Relaxed structures from a DFT study of Ti on C's site in SiC (P63mc)

They can include metastable forms and reference structures, such as a clean host or a free molecule. Learned potentials proposed many of the starting structures, and made any amorphous part.

A periodic cell (C47Si48Ti, charge -1, atomic moments summing to 1.6 μB), relaxed in r2SCAN:
96
Lattice="0 0 10.0772 9.2335 5.3309 0 0 10.6619 0" pbc="T T T"
Si 0.018 0.033 0.02
Si 0.012 5.338 0.007
Si 1.556 7.995 0.022
Si 4.62 8.005 0.012
Si 7.734 7.992 0.02
Si 3.092 10.665 0.007
Si 6.165 10.674 0.022
Si 7.706 13.323 0.012
C 1.747 2.782 1.763
C 0.012 5.337 1.893
C 6.142 5.32 1.864
C 3.104 5.356 1.877
C 1.564 7.993 1.904
C 4.618 8.011 1.894
C 7.688 8.034 1.919
C 0.032 10.634 1.92
C 3.092 10.665 1.893
C 6.167 10.682 1.904
C 4.654 13.333 1.877
C 7.711 13.318 1.894
Si 0.212 1.897 2.006
Si 4.62 4.442 2.507
Si 1.573 4.475 2.511
Si 0.021 7.114 2.53
Si 3.096 7.11 2.528
Si 6.14 7.11 2.499
Si 4.635 9.786 2.53
Si 3.125 12.448 2.511
Si 6.169 12.45 2.528
Si 7.691 15.087 2.499
Si 1.563 9.76 2.553
Si 7.697 9.798 2.553
Ti 8.282 6.559 3.812
C 3.037 1.766 4.391
C 1.512 4.409 4.391
C 4.621 4.443 4.404
C 0.018 7.119 4.423
C 3.109 7.075 4.423
C 6.165 7.122 4.428
C 1.634 9.678 4.442
C 4.638 9.781 4.423
C 7.661 9.901 4.442
C 6.144 12.479 4.422
C 7.714 15.102 4.428
Si 1.283 2.516 4.89
Si 4.58 2.67 5.023
Si 0.016 5.348 5.035
Si 3.065 5.294 5.023
Si 4.639 8 5.05
Si 3.103 10.664 5.035
Si 7.711 13.341 5.05
Si 6.153 5.327 5.066
Si 1.581 7.945 5.058
Si 6.134 10.721 5.059
Si 7.626 8.22 5.224
Si 0.16 10.488 5.222
C 1.494 2.637 6.875
C 4.614 2.665 6.907
C 0.007 5.335 6.927
C 3.078 5.326 6.907
C 6.164 5.333 6.937
C 1.55 7.979 6.947
C 4.618 8.001 6.94
C 3.087 10.663 6.927
C 6.148 10.676 6.947
C 7.702 13.323 6.94
C 7.661 8.043 7.053
C 0.026 10.606 7.052
Si 3.062 3.542 7.495
Si 0.012 3.563 7.573
Si 1.549 6.208 7.566
Si 4.616 6.221 7.555
Si 7.708 6.224 7.569
Si 0.013 8.845 7.62
Si 3.081 8.886 7.568
Si 6.129 8.912 7.62
Si 7.7 11.548 7.568
Si 1.555 11.553 7.573
Si 4.614 11.56 7.566
Si 6.159 14.21 7.555
C 3.12 3.576 9.382
C 4.627 6.234 9.446
C 6.176 14.214 9.446
C 0.027 3.579 9.452
C 1.554 6.222 9.459
C 7.696 6.218 9.462
C 0.016 8.874 9.499
C 3.086 8.891 9.461
C 6.156 8.9 9.499
C 1.576 11.558 9.453
C 4.628 11.558 9.459
C 7.706 11.55 9.461
Si 1.592 2.694 10.005
Si 4.631 2.675 10.063
Si 3.096 5.335 10.063
Si 6.156 5.329 10.064

A periodic cell (C47Si48Ti, charge +1, atomic moments summing to 0.7 μB), relaxed in r2SCAN:
96
Lattice="0 0 10.0772 9.2335 5.3309 0 0 10.6619 0" pbc="T T T"
Si 0.014 5.337 0
Si 1.555 7.993 0.014
Si 3.092 10.668 0
Si 6.163 10.673 0.014
C 1.717 2.766 1.754
C 0.021 5.337 1.887
C 6.189 5.348 1.909
C 3.116 5.355 1.878
C 1.557 8.001 1.9
C 4.598 8.029 1.876
C 7.726 8.018 1.907
C 0.036 10.675 1.907
C 3.095 10.673 1.886
C 6.171 10.671 1.9
C 4.659 13.345 1.878
C 7.716 13.291 1.876
Si 0.244 1.916 2.225
Si 4.633 4.449 2.528
Si 1.576 4.486 2.5
Si 0.028 7.103 2.528
Si 3.085 7.114 2.528
Si 6.093 7.161 2.475
Si 1.574 9.771 2.546
Si 4.628 9.797 2.528
Si 7.712 9.802 2.546
Si 3.136 12.446 2.499
Si 6.166 12.438 2.528
Si 7.711 15.021 2.475
Ti 8.104 6.455 3.744
C 3.034 1.763 4.385
C 1.508 4.407 4.385
C 4.608 4.435 4.415
C 0.009 7.112 4.419
C 3.09 7.078 4.418
C 6.134 7.122 4.42
C 1.604 9.703 4.438
C 4.627 9.776 4.42
C 7.668 9.861 4.438
C 6.138 12.46 4.418
C 7.697 15.074 4.42
Si 1.37 2.566 4.922
Si 4.583 2.663 5.031
Si 0.007 5.343 5.041
Si 3.061 5.3 5.031
Si 3.094 10.658 5.041
Si 6.123 5.309 5.085
Si 1.564 7.953 5.057
Si 4.609 8.002 5.056
Si 6.133 10.701 5.057
Si 7.697 13.314 5.055
Si 7.627 8.171 5.203
Si 0.119 10.513 5.202
C 1.49 2.634 6.871
C 0.006 5.332 6.928
C 3.075 5.326 6.91
C 6.162 5.332 6.944
C 1.544 7.981 6.941
C 4.613 7.998 6.94
C 3.083 10.662 6.928
C 6.147 10.669 6.941
C 4.613 13.323 6.91
C 7.696 13.319 6.94
C 7.664 8.031 7.03
C 0.017 10.614 7.029
Si 3.069 3.546 7.496
Si 0.005 3.563 7.567
Si 1.546 6.21 7.563
Si 4.613 6.219 7.56
Si 7.702 6.221 7.568
Si 0.009 8.844 7.604
Si 3.074 8.886 7.564
Si 6.127 8.909 7.604
Si 1.552 11.545 7.567
Si 7.696 11.542 7.564
Si 4.615 11.556 7.563
Si 6.156 14.209 7.56
C 3.119 3.575 9.385
C 0.023 3.563 9.454
C 1.555 6.221 9.457
C 4.634 6.231 9.456
C 7.712 6.226 9.466
C 0.014 8.872 9.487
C 3.08 8.894 9.454
C 6.153 8.899 9.487
C 7.705 11.543 9.454
C 1.56 11.561 9.454
C 4.629 11.559 9.457
C 6.177 14.221 9.456
Si 1.604 2.7 9.983
Si 4.635 2.676 10.061
Si 3.098 5.338 10.061
Si 6.174 5.339 10.073
Si 4.612 8.01 10.07
Si 7.707 8.007 10.07
Si 0.017 10.663 10.07
Si 7.706 13.312 10.07

A periodic cell (C47Si48Ti, charge +3, atomic moments summing to 0.7 μB), relaxed in r2SCAN:
96
Lattice="0 0 10.0772 9.2335 5.3309 0 0 10.6619 0" pbc="T T T"
Si 1.546 7.993 0.01
Si 6.157 10.669 0.01
C 1.698 2.757 1.784
C 0.009 0.019 1.902
C 0.013 5.328 1.889
C 6.181 5.345 1.919
C 3.108 5.356 1.882
C 1.539 8.003 1.899
C 4.576 8.034 1.873
C 7.716 7.994 1.901
C 3.082 10.674 1.889
C 6.163 10.656 1.899
C 4.653 13.339 1.883
C 7.708 13.271 1.873
Si 0.229 1.911 2.248
Si 6.061 7.164 2.416
Si 7.695 14.992 2.417
Si 4.617 4.441 2.527
Si 1.572 4.489 2.497
Si 0.02 7.094 2.526
Si 3.067 7.116 2.523
Si 1.563 9.771 2.537
Si 4.615 9.797 2.525
Si 7.706 9.795 2.537
Si 3.134 12.443 2.497
Si 6.157 12.424 2.523
Ti 7.998 6.393 3.663
C 1.514 4.433 4.387
C 4.597 4.43 4.414
C 0.001 7.112 4.417
C 3.078 7.094 4.414
C 6.148 7.114 4.429
C 1.575 9.745 4.431
C 4.62 9.772 4.417
C 7.689 9.818 4.431
C 3.056 12.421 4.387
C 6.143 12.443 4.413
C 7.696 15.092 4.429
Si 1.532 2.662 5.004
Si 4.6 2.658 5.048
Si 3.065 5.32 5.047
Si 0.004 5.346 5.055
Si 6.08 5.285 5.108
Si 1.546 7.962 5.063
Si 4.584 8.012 5.064
Si 3.092 10.657 5.054
Si 6.13 10.684 5.063
Si 7.692 13.29 5.064
Si 7.567 8.165 5.218
Si 0.082 10.466 5.218
C 1.5 2.642 6.896
C -0.001 5.331 6.932
C 3.069 5.33 6.919
C 1.534 7.988 6.94
C 4.61 7.993 6.94
C 3.078 10.66 6.932
C 6.147 10.661 6.94
C 4.612 13.319 6.919
C 7.689 13.322 6.94
C 6.148 5.325 6.954
C 7.673 8.009 7.016
C 0.001 10.634 7.017
Si 3.083 3.556 7.522
Si 0.002 3.569 7.575
Si 1.538 6.213 7.57
Si 4.602 6.219 7.572
Si 7.684 6.212 7.585
Si 0 8.844 7.604
Si 3.067 8.885 7.567
Si 6.121 8.904 7.603
Si 1.554 11.543 7.575
Si 7.69 11.539 7.567
Si 4.612 11.551 7.57
Si 6.148 14.201 7.572
C 3.108 3.57 9.405
C 1.551 0.898 9.459
C 0.015 3.558 9.459
C 1.546 6.221 9.46
C 4.625 6.229 9.463
C 7.697 6.22 9.467
C 0.005 8.875 9.482
C 3.072 8.892 9.454
C 6.151 8.892 9.481
C 7.699 11.54 9.454
C 4.623 11.554 9.46
C 6.168 14.216 9.463
Si 1.59 2.694 9.996
Si 0.008 5.336 10.076
Si 3.086 5.338 10.065
Si 6.16 5.332 10.064
Si 4.601 8.01 10.058
Si 7.699 7.999 10.052
Si 0.005 10.663 10.053
Si 3.087 10.665 10.076
Si 4.627 13.329 10.065
Si 7.699 13.306 10.058

A periodic cell (C47Si48Ti, charge +2), relaxed in r2SCAN:
96
Lattice="0 0 10.0772 9.2335 5.3309 0 0 10.6619 0" pbc="T T T"
Si 3.079 5.35 0.014
Si 6.149 5.344 0.003
Si 9.228 10.676 0.002
Si 7.688 13.333 0.014
C 7.527 8.103 1.773
C 1.514 2.675 1.913
C 4.644 2.708 1.883
C 3.069 5.343 1.901
C 6.148 5.35 1.891
C 9.221 5.362 1.913
C 1.525 7.965 1.882
C 4.583 8.017 1.882
C 3.06 10.681 1.908
C 6.129 10.695 1.882
C 9.221 10.674 1.89
C 7.688 13.345 1.901
Si 8.99 7.257 2.254
Si 3.152 1.828 2.449
Si 1.537 9.695 2.448
Si 7.665 4.45 2.542
Si 1.526 4.477 2.542
Si 4.611 4.474 2.53
Si 3.074 7.112 2.53
Si 6.099 7.121 2.505
Si 4.615 9.783 2.527
Si 7.662 9.829 2.503
Si 9.21 12.441 2.53
Si 6.157 12.454 2.529
Ti 1.2 1.089 3.734
C 3.094 1.79 4.435
C 1.568 4.539 4.431
C 4.611 4.452 4.42
C 3.101 7.144 4.42
C 6.196 7.101 4.394
C 1.543 9.765 4.434
C 4.642 9.767 4.415
C 7.732 9.755 4.393
C 6.146 12.417 4.418
C 9.23 12.453 4.422
C 7.633 15.045 4.432
Si 0.002 5.356 5.05
Si 7.796 7.947 4.971
Si 4.649 7.997 5.042
Si 6.18 10.646 5.041
Si 4.637 2.685 5.064
Si 6.143 5.332 5.051
Si 3.107 5.38 5.061
Si 1.54 7.981 5.065
Si 3.152 10.63 5.101
Si 7.675 13.293 5.061
Si 1.633 2.867 5.192
Si 9.113 15.821 5.197
C 4.627 2.672 6.943
C 0.004 5.339 6.933
C 3.092 5.344 6.943
C 6.159 5.338 6.933
C 1.545 7.999 6.944
C 4.628 7.999 6.918
C 7.742 7.978 6.888
C 6.167 10.665 6.917
C 7.698 13.323 6.942
C 1.569 2.698 7.014
C 3.088 10.665 6.951
C 9.228 15.964 7.017
Si 6.167 8.889 7.513
Si 1.546 0.895 7.574
Si 0.005 3.572 7.573
Si 3.113 3.582 7.603
Si 6.169 3.562 7.569
Si 1.548 6.219 7.569
Si 4.627 6.231 7.57
Si 7.689 6.221 7.574
Si 0.002 8.855 7.605
Si 3.089 8.881 7.569
Si 4.635 11.558 7.569
Si 7.699 11.551 7.569
C 6.127 8.913 9.398
C 1.537 0.9 9.466
C 3.086 3.574 9.486
C 6.163 3.57 9.458
C 1.539 6.221 9.458
C 4.616 6.234 9.462
C 7.687 6.237 9.46
C 3.069 8.895 9.461
C 9.224 8.899 9.459
C 4.613 11.569 9.461
C 7.691 11.561 9.461
C 9.231 14.215 9.487
Si 7.642 8.037 9.992
Si 1.536 2.678 10.066
Si 4.63 2.687 10.069
Si 9.229 5.342 10.066
Si 1.536 7.989 10.07
Si 4.609 8.011 10.066
Si 3.075 10.674 10.066
Si 6.148 10.677 10.065

A periodic cell (C47Si48Ti, charge +2, atomic moments summing to 1.4 μB), relaxed in r2SCAN:
96
Lattice="0 0 10.0772 9.2335 5.3309 0 0 10.6619 0" pbc="T T T"
Si 6.15 5.344 0.002
Si 3.079 5.351 0.017
Si 3.07 10.677 0.001
Si 9.227 10.675 0.003
Si 7.687 13.332 0.015
C 7.53 8.1 1.768
C 1.519 2.689 1.9
C 4.651 2.711 1.876
C 3.072 5.342 1.905
C 9.21 5.348 1.897
C 6.151 5.352 1.892
C 1.525 7.959 1.876
C 4.58 8.02 1.884
C 3.046 10.689 1.923
C 6.126 10.696 1.884
C 9.221 10.67 1.891
C 7.69 13.342 1.903
Si 9.003 7.245 2.214
Si 3.162 1.847 2.46
Si 7.67 4.45 2.541
Si 1.527 4.472 2.543
Si 4.616 4.474 2.529
Si 3.071 7.11 2.526
Si 6.102 7.125 2.501
Si 1.526 9.681 2.458
Si 4.609 9.787 2.533
Si 7.661 9.824 2.499
Si 9.213 12.436 2.529
Si 6.159 12.456 2.526
Ti 1.149 1.123 3.685
C 4.62 4.45 4.421
C 1.553 4.491 4.44
C 0.002 7.115 4.421
C 3.094 7.128 4.416
C 6.182 7.103 4.391
C 1.55 9.753 4.425
C 4.635 9.773 4.419
C 7.723 9.765 4.389
C 6.16 12.429 4.415
C 3.112 12.453 4.425
C 7.668 15.082 4.439
Si 4.637 8.002 5.042
Si 7.763 7.965 4.971
Si 6.172 10.654 5.042
Si 4.645 2.683 5.063
Si 0 5.347 5.052
Si 6.149 5.338 5.053
Si 3.105 5.36 5.062
Si 1.545 7.975 5.064
Si 3.128 10.643 5.093
Si 7.69 13.302 5.061
Si 1.665 2.816 5.223
Si 9.172 15.818 5.223
C 4.629 2.675 6.944
C 0.002 5.338 6.933
C 3.091 5.342 6.942
C 6.159 5.34 6.934
C 1.544 7.996 6.945
C 4.622 8 6.918
C 7.738 7.98 6.892
C 3.081 10.67 6.949
C 6.164 10.669 6.918
C 7.7 13.325 6.941
C 1.572 2.694 7.027
C 0 10.635 7.027
Si 6.16 8.893 7.513
Si 0.004 3.574 7.574
Si 3.119 3.585 7.608
Si 6.171 3.564 7.568
Si 1.547 6.216 7.569
Si 4.625 6.233 7.569
Si 7.688 6.221 7.574
Si 0.002 8.85 7.608
Si 3.086 8.886 7.569
Si 1.551 11.555 7.586
Si 4.629 11.558 7.569
Si 7.697 11.551 7.569
C 6.125 8.914 9.396
C 1.537 0.9 9.473
C 3.092 3.577 9.486
C 6.165 3.571 9.456
C 1.538 6.219 9.457
C 4.615 6.236 9.462
C 7.685 6.239 9.458
C 3.067 8.898 9.463
C 9.221 8.899 9.458
C 4.609 11.57 9.463
C 7.689 11.56 9.462
C 9.23 14.209 9.484
Si 7.638 8.039 9.991
Si 1.539 2.682 10.062
Si 4.633 2.688 10.068
Si 9.228 5.337 10.06
Si 1.536 7.986 10.068
Si 4.606 8.014 10.067
Si 6.144 10.677 10.066

A periodic cell (C47Si48Ti, charge -1, atomic moments summing to 0.5 μB), relaxed in r2SCAN:
96
Lattice="0 0 10.0772 9.2335 5.3309 0 0 10.6619 0" pbc="T T T"
Si 1.558 2.666 0.03
Si 7.717 7.99 0.027
Si 0.015 10.668 0.026
C 1.561 2.668 1.929
C 0.018 5.331 1.875
C 3.108 5.339 1.872
C 6.176 5.33 1.869
C 1.559 7.985 1.871
C 4.622 8.003 1.866
C 7.711 7.995 1.925
C 0.016 10.66 1.924
C 3.095 10.66 1.874
C 6.165 10.667 1.872
C 4.648 13.332 1.872
C 7.712 13.311 1.866
Si 4.639 4.444 2.511
Si 1.567 4.458 2.502
Si 0.017 7.104 2.51
Si 3.095 7.11 2.516
Si 6.152 7.108 2.496
Si 1.558 9.759 2.503
Si 4.63 9.774 2.51
Si 7.702 9.783 2.505
Si 3.114 12.439 2.501
Si 6.174 12.436 2.516
Si 7.703 15.082 2.496
Si 0.016 1.776 2.786
C 4.645 4.45 4.406
C 1.601 4.566 4.378
C 0.016 7.098 4.407
C 3.09 7.116 4.407
C 6.038 7.092 4.367
C 1.616 9.692 4.383
C 4.626 9.776 4.407
C 7.671 9.862 4.384
C 3.227 12.416 4.377
C 6.176 12.427 4.407
C 7.635 14.992 4.367
Si 1.917 2.873 5.01
Si 0.014 5.322 5.029
Si 6.195 5.34 5.024
Si 3.134 5.371 5.035
Si 1.562 7.957 5.037
Si 4.584 8.014 5.033
Si 7.413 8.131 4.989
Si 3.088 10.664 5.028
Si 6.144 10.684 5.038
Si 4.688 13.341 5.036
Si 7.701 13.272 5.033
Si 9.221 15.669 4.985
Ti 0.052 1.796 5.649
C 1.606 2.693 6.925
C 0.019 5.339 6.918
C 3.106 5.345 6.924
C 6.165 5.326 6.914
C 1.561 7.982 6.923
C 4.621 8 6.923
C 7.67 8.024 6.934
C 0.02 10.61 6.933
C 3.104 10.658 6.918
C 6.164 10.671 6.924
C 4.653 13.328 6.925
C 7.71 13.313 6.922
Si 3.117 3.565 7.539
Si 7.691 6.206 7.547
Si 0.02 8.872 7.542
Si 6.164 8.891 7.542
Si 6.186 14.211 7.55
Si 0.013 3.588 7.578
Si 1.568 6.219 7.553
Si 4.637 6.231 7.551
Si 3.09 8.878 7.551
Si 1.584 11.525 7.577
Si 7.705 11.548 7.551
Si 4.641 11.558 7.553
C 1.563 6.213 9.444
C 4.643 6.226 9.441
C 7.719 6.223 9.447
C 3.092 8.888 9.442
C 7.714 11.543 9.441
C 4.632 11.556 9.444
C 6.184 14.218 9.441
C 0.022 3.55 9.463
C 3.107 3.559 9.453
C 0.022 8.881 9.451
C 6.173 8.89 9.452
C 1.555 11.556 9.461
Si 0.021 5.334 10.071
Si 3.107 5.332 10.068
Si 6.177 5.332 10.065
Si 1.556 7.991 10.067
Si 4.633 8.004 10.064
Si 3.099 10.662 10.07
Si 6.169 10.663 10.067
Si 4.642 13.335 10.067
Si 7.718 13.321 10.064

A periodic cell (C47Si48Ti, charge -2), relaxed in r2SCAN:
96
Lattice="0 0 10.0772 9.2335 5.3309 0 0 10.6619 0" pbc="T T T"
Si 0.014 0.065 0.038
Si 0.006 5.336 0.011
Si 6.172 5.34 0.008
Si 1.544 7.997 0.026
Si 4.613 8.009 0.004
Si 7.758 7.976 0.038
Si 3.086 10.665 0.011
Si 6.158 10.667 0.026
Si 7.704 13.318 0.004
Si 0.145 1.861 1.843
C 1.721 2.77 1.791
C 0 5.323 1.9
C 3.104 5.346 1.885
C 6.183 5.346 1.914
C 1.55 7.979 1.909
C 4.573 8.021 1.879
C 7.628 8.059 1.934
C 0.022 10.573 1.934
C 3.071 10.665 1.9
C 6.147 10.681 1.909
C 4.643 13.341 1.885
C 7.695 13.277 1.879
Si 3.102 1.792 2.521
Si 4.627 4.448 2.534
Si 1.564 4.456 2.521
Si 0.01 7.097 2.533
Si 3.076 7.103 2.527
Si 6.076 7.169 2.514
Si 4.613 9.787 2.532
Si 6.15 12.44 2.528
Si 7.71 15.006 2.514
Si 1.546 9.744 2.574
Si 7.671 9.795 2.574
Ti 8.269 6.553 3.705
C 3.043 1.767 4.399
C 1.514 4.418 4.4
C 4.62 4.444 4.42
C 0.007 7.11 4.426
C 3.092 7.08 4.423
C 6.131 7.126 4.409
C 4.623 9.78 4.425
C 6.138 12.465 4.424
C 7.699 15.075 4.409
C 1.598 9.696 4.462
C 7.657 9.863 4.462
Si 1.286 2.521 4.886
Si 4.58 2.668 5.029
Si 0.007 5.339 5.039
Si 3.062 5.298 5.029
Si 4.627 7.997 5.047
Si 3.088 10.664 5.039
Si 7.7 13.335 5.048
Si 6.178 5.343 5.058
Si 1.563 7.955 5.062
Si 6.132 10.703 5.062
Si 7.661 8.128 5.211
Si 0.097 10.567 5.21
C 1.49 2.637 6.88
C 4.611 2.666 6.915
C 0.003 5.336 6.927
C 3.076 5.325 6.916
C 6.165 5.336 6.93
C 1.544 7.975 6.95
C 4.612 8.001 6.944
C 3.083 10.662 6.927
C 7.697 13.321 6.944
C 7.654 8.047 7.05
C 0.024 10.602 7.049
C 6.139 10.677 6.95
Si 3.055 3.541 7.508
Si 0.004 3.567 7.572
Si 6.154 3.558 7.559
Si 1.544 6.207 7.57
Si 4.62 6.216 7.559
Si 7.706 6.226 7.557
Si 0.012 8.846 7.624
Si 3.071 8.889 7.567
Si 6.128 8.914 7.625
Si 1.552 11.547 7.572
Si 7.695 11.543 7.568
Si 4.608 11.56 7.57
C 0.024 3.594 9.442
C 3.109 3.572 9.394
C 7.685 6.214 9.448
C 1.585 11.551 9.443
C 1.551 6.221 9.467
C 4.629 6.229 9.459
C 0.01 8.877 9.499
C 3.076 8.891 9.46
C 6.154 8.897 9.499
C 7.699 11.546 9.46
C 4.625 11.559 9.467
C 6.17 14.221 9.459
Si 1.566 2.682 10.025
Si 4.622 2.677 10.071
Si 3.091 5.33 10.071

A periodic cell (C91Si92Ti, atomic moments summing to 1.3 μB), relaxed in r2SCAN:
184
Lattice="1.5389 7.9964 10.0772 10.7724 7.9964 0 -9.2335 10.6619 0" pbc="T T T"
Si 6.155 5.345 0.011
Si -1.545 7.988 0.014
Si 1.543 7.989 0.014
Si 4.618 8.007 0.002
Si -3.076 10.662 0.002
Si 0.001 10.657 0.008
Si 3.08 10.663 0.005
Si -4.61 13.333 0
Si -1.536 13.332 0.007
Si 1.543 13.328 0.005
C 1.719 2.772 1.726
C 0.003 5.338 1.882
C 3.1 5.357 1.879
C -4.619 8 1.882
C -1.543 7.997 1.898
C 1.545 7.997 1.896
C 4.622 8.01 1.891
C 7.681 7.991 1.873
C -6.152 10.664 1.877
C -3.074 10.664 1.888
C 0.003 10.662 1.894
C 3.082 10.662 1.892
C 6.152 10.679 1.875
C 9.261 10.677 1.889
C -4.589 13.333 1.885
C -1.528 13.33 1.895
C 1.545 13.326 1.891
C 4.614 13.328 1.877
C 7.694 13.336 1.887
C -3.071 16 1.897
C 0.011 15.983 1.881
C 3.082 15.989 1.88
C 1.563 18.676 1.889
Si 0.241 1.919 2.186
Si -1.537 4.466 2.537
Si 1.563 4.481 2.5
Si -3.084 7.117 2.524
Si 0.002 7.115 2.523
Si 3.087 7.119 2.523
Si 6.152 7.111 2.522
Si -4.613 9.776 2.516
Si -1.537 9.776 2.523
Si 1.542 9.775 2.523
Si 4.619 9.78 2.525
Si 7.668 9.779 2.484
Si -6.114 12.441 2.502
Si -3.066 12.441 2.521
Si 0.006 12.439 2.523
Si 3.081 12.439 2.52
Si 6.156 12.452 2.516
Si -4.61 15.109 2.518
Si -1.535 15.105 2.526
Si 1.55 15.099 2.522
Si 4.62 15.101 2.514
Si -0.011 17.745 2.487
Si 3.097 17.76 2.533
Ti 0.561 19.868 3.852
C 1.494 4.4 4.383
C 0.002 7.126 4.414
C 3.071 7.093 4.414
C -4.611 9.782 4.409
C -1.538 9.782 4.415
C 1.541 9.776 4.415
C 4.621 9.773 4.417
C 7.692 9.785 4.418
C -6.222 12.425 4.383
C -3.099 12.444 4.412
C -0.008 12.438 4.416
C 3.074 12.436 4.413
C 6.155 12.438 4.411
C 9.186 12.562 4.428
C -4.63 15.098 4.407
C -1.536 15.106 4.419
C 1.542 15.094 4.416
C 4.635 15.074 4.408
C 7.678 15.143 4.416
C 3.156 17.668 4.426
C -3.078 17.767 4.415
C 0.01 17.756 4.423
Si 2.807 21.17 4.902
Si 0.003 5.352 5.03
Si -1.542 8.009 5.038
Si 1.541 8 5.036
Si 4.612 7.99 5.036
Si -3.079 10.669 5.035
Si 0 10.664 5.036
Si 3.079 10.662 5.035
Si 6.167 10.666 5.04
Si -4.67 13.318 5.022
Si -1.552 13.327 5.037
Si 1.532 13.321 5.038
Si 4.618 13.315 5.031
Si 7.656 13.384 5.048
Si 3.104 15.933 5.05
Si -6.189 15.955 5.023
Si -3.086 15.984 5.036
Si 0.01 15.991 5.049
Si 6.146 16.009 5.036
Si 4.627 18.657 5.03
Si -1.551 18.648 5.073
Si 9.15 10.888 5.219
Si 1.69 18.472 5.223
C 1.537 7.997 6.923
C -3.082 10.665 6.923
C -0.006 10.661 6.923
C 3.079 10.664 6.922
C 6.157 10.66 6.925
C -4.639 13.32 6.911
C -1.551 13.325 6.923
C 1.533 13.325 6.925
C 4.617 13.333 6.915
C 7.677 13.343 6.938
C 10.768 13.329 6.925
C -6.173 15.981 6.91
C -3.083 15.989 6.922
C -0.002 15.982 6.939
C 3.079 15.973 6.94
C 6.147 16.003 6.925
C 9.228 15.996 6.927
C -4.616 18.652 6.922
C -1.534 18.657 6.941
C 4.61 18.659 6.925
C 3.015 21.29 6.878
C -0.042 21.37 7.047
C 1.556 18.597 7.051
Si 3.08 8.881 7.542
Si 1.532 11.551 7.543
Si 4.629 11.561 7.526
Si -3.097 14.21 7.547
Si -7.698 16.879 7.548
Si -4.628 16.869 7.545
Si 4.573 22.189 7.511
Si -0.003 8.885 7.552
Si -1.545 11.553 7.551
Si 7.659 11.577 7.609
Si -0.011 14.208 7.559
Si 3.077 14.204 7.561
Si 6.147 14.231 7.56
Si 9.23 14.218 7.555
Si 1.539 16.834 7.614
Si -1.541 16.872 7.564
Si 4.611 16.884 7.562
Si 7.688 16.888 7.553
Si -3.08 19.547 7.56
Si 3.078 19.548 7.582
Si 6.147 19.547 7.551
Si 0.005 19.55 7.567
Si 1.54 22.216 7.579
C 3.086 8.892 9.433
C -1.537 11.555 9.446
C 1.546 11.555 9.434
C 4.663 11.581 9.395
C -3.084 14.216 9.444
C -4.621 16.879 9.441
C 7.693 16.891 9.447
C 10.771 16.883 9.45
C 6.153 19.547 9.445
C 4.606 22.207 9.425
C 3.081 24.881 9.444
C -0.004 14.212 9.453
C 3.08 14.212 9.455
C 6.16 14.233 9.453
C 9.236 14.217 9.451
C -1.539 16.879 9.457
C 1.538 16.858 9.493
C 4.614 16.884 9.457
C -3.076 19.549 9.453
C 0.001 19.548 9.463
C 3.083 19.548 9.472
C -1.545 22.229 9.487
C 1.546 22.217 9.468
Si 3.138 10.699 9.966
Si 1.541 8 10.061
Si 0.002 10.665 10.062
Si -1.544 13.33 10.074
Si 1.538 13.329 10.073
Si 4.628 13.34 10.068
Si -3.083 15.992 10.07
Si 9.227 15.993 10.064
Si -4.616 18.655 10.066
Si 7.693 18.668 10.064
Si 6.147 21.325 10.062
Si 1.543 23.991 10.071
Si 4.615 23.983 10.063
